Relaxed surfaces of RuPdBe2 (Pmma)

Miller indices refer to the conventional cell with roughly a = 3.9 Å, b = 2.8 Å, c = 7.8 Å. A slab's termination, or an adsorbate's site, needn't be the most stable one. Unless it was free, the lattice is the bulk crystal's, which may come from another functional.

A (001) slab (4 Be, 2 Pd and 2 Ru atoms), relaxed in RPBE:
8
Lattice="2.7974 0 0 0 4.0109 0 0 0 20.5088" pbc="T T F"
Pd 0 3.008 7.226
Be 1.399 1.003 7.486
Be 1.399 3.008 9.168
Ru 0 1.003 9.354
Ru 0 3.008 11.155
Be 1.399 1.003 11.341
Be 1.399 3.008 13.023
Pd 0 1.003 13.283

A (001) slab with H added as an adsorbate (16 Be, 1 H, 8 Pd and 8 Ru atoms), relaxed in RPBE with the first 16 atoms held:
33
Lattice="5.5948 4.0109 0 -5.5948 4.0109 0 0 0 20.5088" pbc="T T F"
Pd -2.797 3.008 5.976
Pd 0 3.008 5.976
Pd 2.797 3.008 5.976
Pd 0 7.019 5.976
Be -1.399 1.003 6.236
Be 1.399 1.003 6.236
Be -1.399 5.014 6.236
Be 1.399 5.014 6.236
Be -4.196 3.008 7.918
Be -1.399 3.008 7.918
Be 1.399 3.008 7.918
Be 4.196 3.008 7.918
Ru 0 1.003 8.104
Ru -2.797 5.014 8.104
Ru 0 5.014 8.104
Ru 2.797 5.014 8.104
Ru -2.796 2.997 9.898
Ru 0.031 3.013 9.904
Ru 2.766 3.013 9.904
Ru -0.002 7.008 9.898
Be -1.406 1.009 10.105
Be -4.196 4.991 10.082
Be -1.391 5.02 10.105
Be 1.399 5.041 10.103
Be -1.382 2.977 11.726
Be -1.416 6.988 11.726
Be 1.399 7.004 11.778
Be 1.399 3.052 11.872
Pd 0.002 0.972 12.028
Pd -2.799 4.983 12.028
Pd 0.011 5.044 12.091
Pd 2.787 5.044 12.091
H 1.399 4.19 13.033

A (001) slab with H added as an adsorbate (16 Be, 1 H, 8 Pd and 8 Ru atoms), relaxed in RPBE with the first 16 atoms held:
33
Lattice="5.5948 4.0109 0 -5.5948 4.0109 0 0 0 20.5088" pbc="T T F"
Pd -2.797 3.008 5.976
Pd 0 3.008 5.976
Pd 2.797 3.008 5.976
Pd 0 7.019 5.976
Be -1.399 1.003 6.236
Be 1.399 1.003 6.236
Be -1.399 5.014 6.236
Be 1.399 5.014 6.236
Be -4.196 3.008 7.918
Be -1.399 3.008 7.918
Be 1.399 3.008 7.918
Be 4.196 3.008 7.918
Ru 0 1.003 8.104
Ru -2.797 5.014 8.104
Ru 0 5.014 8.104
Ru 2.797 5.014 8.104
Ru 0 3.013 9.849
Ru -2.733 3.007 9.925
Ru 2.733 3.007 9.925
Ru 0 7.032 9.912
Be -4.182 4.965 10.084
Be 4.182 4.965 10.084
Be -1.404 5.056 10.082
Be 1.404 5.056 10.082
Be -4.166 3.029 11.748
Be 4.166 3.029 11.748
Be -1.286 2.973 11.83
Be 1.286 2.973 11.83
Pd 0 0.961 12.043
Pd -2.776 4.992 12.029
Pd 2.776 4.992 12.029
Pd 0 5.082 12.024
H 0 2.504 12.923

A (001) slab with CO added as an adsorbate (16 Be, 1 C, 1 O, 8 Pd and 8 Ru atoms), relaxed in RPBE with the first 16 atoms held:
34
Lattice="5.5948 4.0109 0 -5.5948 4.0109 0 0 0 20.5088" pbc="T T F"
Pd -2.797 3.008 5.976
Pd 0 3.008 5.976
Pd 2.797 3.008 5.976
Pd 0 7.019 5.976
Be -1.399 1.003 6.236
Be 1.399 1.003 6.236
Be -1.399 5.014 6.236
Be 1.399 5.014 6.236
Be -4.196 3.008 7.918
Be -1.399 3.008 7.918
Be 1.399 3.008 7.918
Be 4.196 3.008 7.918
Ru 0 1.003 8.104
Ru -2.797 5.014 8.104
Ru 0 5.014 8.104
Ru 2.797 5.014 8.104
Ru -2.798 3.01 9.907
Ru 0 2.988 9.916
Ru 2.798 3.01 9.907
Ru 0 7.042 9.915
Be -1.378 1.004 10.113
Be 1.378 1.004 10.113
Be -1.395 5.014 10.081
Be 1.395 5.014 10.081
Be -4.201 3.026 11.76
Be -1.394 2.995 11.76
Be 1.394 2.995 11.76
Be 4.201 3.026 11.76
Pd -2.781 5.016 12.034
Pd 0 5.016 12.012
Pd 2.781 5.016 12.034
Pd 0 1.006 12.222
C 0 1.006 14.167
O 0 1.008 15.321

A (001) slab with CO added as an adsorbate (16 Be, 1 C, 1 O, 8 Pd and 8 Ru atoms), relaxed in RPBE with the first 16 atoms held:
34
Lattice="5.5948 4.0109 0 -5.5948 4.0109 0 0 0 20.5088" pbc="T T F"
Pd -2.797 3.008 5.976
Pd 0 3.008 5.976
Pd 2.797 3.008 5.976
Pd 0 7.019 5.976
Be -1.399 1.003 6.236
Be 1.399 1.003 6.236
Be -1.399 5.014 6.236
Be 1.399 5.014 6.236
Be -4.196 3.008 7.918
Be -1.399 3.008 7.918
Be 1.399 3.008 7.918
Be 4.196 3.008 7.918
Ru 0 1.003 8.104
Ru -2.797 5.014 8.104
Ru 0 5.014 8.104
Ru 2.797 5.014 8.104
Ru -2.831 3.015 9.915
Ru -0.002 3.001 9.893
Ru 2.8 3.001 9.893
Ru 0.033 7.026 9.915
Be -1.405 1.007 10.091
Be 1.398 1.026 10.085
Be -1.393 5.018 10.09
Be 1.398 4.987 10.084
Be -1.428 3.019 11.724
Be -1.371 7.03 11.724
Be 1.398 3.039 11.751
Be -4.198 3.047 11.92
Pd -0.002 4.992 12.025
Pd 2.795 4.993 12.025
Pd 0.002 1.077 12.079
Pd -2.803 5.088 12.08
C -4.197 3.958 13.468
O -4.198 4.202 14.622
